Relaxed point defects in Ag3Sn (Pmmn)

Each is one defect in a periodic cell, named by the atoms that it adds and removes. Nearby atoms may have rearranged, and its site needn't be the most stable one. Unless it was free, the lattice is the bulk crystal's, which may come from another functional.

Zn in place of one Ag atom (Ag35Sn12Zn), relaxed in r2SCAN:
48
Lattice="-4.8015 -6.0046 -5.2186 -4.8015 -6.0046 5.2186 -14.4044 0 0" pbc="T T T"
Ag -15.635 -6.01 -3.451
Ag -10.802 -6.005 -3.465
Ag -5.974 -6.014 -3.449
Ag -18.005 -8.984 -1.751
Zn -18.01 -6.008 -1.797
Ag -13.211 -6.006 -1.761
Ag -8.394 -5.998 -1.753
Ag -13.206 -3.015 -1.763
Ag -8.404 -3.003 -1.756
Ag -3.599 -3.042 -1.751
Ag -13.209 -9.008 -1.749
Ag -8.397 -9.002 -1.746
Sn -20.406 -10.499 -0.895
Sn -15.607 -10.502 -0.897
Sn -10.8 -10.503 -0.889
Ag -20.371 -7.478 -0.919
Ag -15.641 -7.485 -0.922
Ag -10.801 -7.5 -0.902
Sn -15.615 -4.512 -0.887
Sn -10.808 -4.504 -0.885
Sn -5.988 -4.506 -0.888
Ag -10.803 -1.499 -0.91
Ag -5.998 -1.505 -0.906
Ag -1.205 -1.503 -0.915
Ag -22.809 -10.527 0.933
Ag -18.01 -10.516 0.9
Ag -13.197 -10.51 0.906
Sn -18.007 -7.499 0.896
Sn -13.211 -7.506 0.887
Sn -8.393 -7.515 0.897
Ag -13.201 -4.512 0.922
Ag -8.402 -4.501 0.918
Ag -3.604 -4.499 0.908
Sn -13.204 -1.521 0.873
Sn -8.406 -1.502 0.885
Sn -3.596 -1.495 0.892
Ag -20.406 -9.003 1.742
Ag -15.606 -9.005 1.745
Ag -10.803 -8.997 1.753
Ag -15.608 -6.012 1.753
Ag -10.799 -6.016 1.759
Ag -6.002 -6.006 1.756
Ag -15.608 -3.002 1.755
Ag -10.801 -3.003 1.753
Ag -6 -2.989 1.763
Ag -18.007 -5.987 3.474
Ag -13.205 -5.997 3.466
Ag -8.4 -6.006 3.469
